Relaxed structures: P-6m2 WC(10-11) on P63/mmc PtSn(10-10)

4 cells of WC(10-11) on 2 of PtSn(10-10), with [11-2-3] along [1-210]; the film is strained by +1.9% and +0.6% in the plane and −0.6% along its normal. The learned potential PET-MAD placed the film on the substrate, for up to three pairs of terminations. DFT then relaxed up to 6 Å on each side of the interface, with the rest of the substrate held and the rest of the film rigid, and the same atoms of each slab alone.

The interface (28 C, 16 Pt, 16 Sn and 28 W atoms), relaxed in r2SCAN+rVV10:
88
Lattice="4.1281 0 0 0 10.9326 0 0 0 40.32" pbc="T T F"
Sn 4.127 1.37 7.127
Sn 4.127 6.836 7.127
Pt 2.061 2.757 8.183
Pt 2.06 5.452 8.187
Pt 2.061 8.223 8.183
Pt 2.06 10.918 8.187
Sn 4.127 4.101 9.32
Sn 4.127 9.567 9.32
Sn 2.066 1.369 10.519
Sn 2.066 6.836 10.519
Pt 4.126 -0.001 11.698
Pt 4.127 2.734 11.7
Pt 4.126 5.465 11.698
Pt 4.127 8.2 11.7
Sn 2.064 4.1 12.873
Sn 2.064 9.566 12.873
Sn 0 1.367 14.065
Sn 0 6.833 14.065
Pt 2.065 2.747 15.242
Pt 2.068 10.92 15.186
Pt 2.06 5.495 15.258
Pt 2.061 8.19 15.299
Sn 4.128 4.219 16.422
Sn 0.007 9.526 16.472
Sn 2.029 1.266 17.534
Sn 2.132 6.841 17.751
Pt 4.055 2.671 18.565
Pt 0.021 0.029 18.791
Pt 0.034 5.504 18.957
Pt 0.114 8.182 19.098
Sn 2.007 3.844 19.533
Sn 2.123 9.722 19.777
W 0.926 7.768 21.713
W 4.078 10.665 21.728
W 3.093 2.381 21.752
W 1.992 5.205 21.814
C 0.997 1.626 22.03
C 1.972 9.815 22.021
C 4.049 4.36 22.074
C 2.989 7.083 22.07
W 1.957 0.439 23.548
W 2.966 8.632 23.541
W 0.92 3.163 23.561
W 4 5.898 23.587
C 2.992 2.393 23.863
C 1.945 5.11 23.904
C 0.903 7.861 23.857
C 4.015 10.588 23.854
W 3.972 1.195 25.44
W 0.868 9.401 25.433
W 2.936 3.927 25.451
W 1.897 6.671 25.451
C 1.893 0.414 25.739
C 0.862 3.142 25.747
C 2.919 8.616 25.738
C 3.953 5.883 25.758
W 1.855 1.962 27.308
W 0.823 4.696 27.308
W 3.919 7.429 27.308
W 2.887 10.162 27.308
C 3.912 1.179 27.619
C 2.88 3.912 27.619
C 1.847 6.645 27.619
C 0.816 9.378 27.619
W 3.876 2.727 29.187
W 2.844 5.46 29.187
W 1.812 8.193 29.187
W 0.78 10.927 29.187
C 1.796 1.94 29.487
C 0.764 4.673 29.487
C 3.86 7.406 29.487
C 2.828 10.139 29.487
W 2.799 0.759 31.084
W 1.767 3.493 31.084
W 0.735 6.226 31.084
W 3.831 8.959 31.084
C 3.83 2.709 31.37
C 2.798 5.442 31.37
C 1.766 8.175 31.37
C 0.734 10.908 31.37
W 0.74 1.546 32.91
W 3.836 4.279 32.91
W 2.804 7.012 32.91
W 1.772 9.745 32.91
C 2.706 0.727 33.194
C 1.674 3.461 33.194
C 0.642 6.194 33.194
C 3.738 8.927 33.194

The strained slab of P-6m2 WC(10-11) alone (28 C and 28 W atoms), relaxed in r2SCAN+rVV10:
56
Lattice="4.1281 0 0 0 10.9326 0 0 0 25.6" pbc="T T F"
W 3.074 2.444 7.097
W 2.042 5.177 7.097
W 1.01 7.91 7.097
W 4.106 10.644 7.097
C 0.971 1.651 7.312
C 4.067 4.384 7.312
C 3.035 7.117 7.312
C 2.003 9.85 7.312
W 1.971 0.468 8.873
W 0.939 3.201 8.873
W 4.035 5.934 8.873
W 3.003 8.667 8.873
C 3.001 2.419 9.165
C 1.969 5.152 9.165
C 0.937 7.885 9.165
C 4.033 10.618 9.165
W 3.993 1.233 10.746
W 2.961 3.966 10.746
W 1.929 6.699 10.746
W 0.897 9.432 10.746
C 1.917 0.448 11.053
C 0.885 3.181 11.053
C 3.981 5.914 11.053
C 2.949 8.647 11.053
W 1.882 1.996 12.613
W 0.85 4.729 12.613
W 3.946 7.462 12.613
W 2.914 10.195 12.613
C 3.938 1.212 12.924
C 2.906 3.946 12.924
C 1.874 6.679 12.924
C 0.842 9.412 12.924
W 0.807 0.028 14.493
W 3.903 2.761 14.493
W 2.871 5.494 14.493
W 1.839 8.227 14.493
C 1.823 1.973 14.792
C 0.791 4.707 14.792
C 3.887 7.44 14.792
C 2.855 10.173 14.792
W 2.826 0.793 16.389
W 1.794 3.526 16.389
W 0.762 6.259 16.389
W 3.858 8.992 16.389
C 0.761 0.009 16.676
C 3.857 2.743 16.676
C 2.825 5.476 16.676
C 1.793 8.209 16.676
W 0.767 1.579 18.215
W 3.863 4.312 18.215
W 2.831 7.045 18.215
W 1.799 9.779 18.215
C 2.732 0.761 18.5
C 1.7 3.494 18.5
C 0.668 6.227 18.5
C 3.764 8.96 18.5
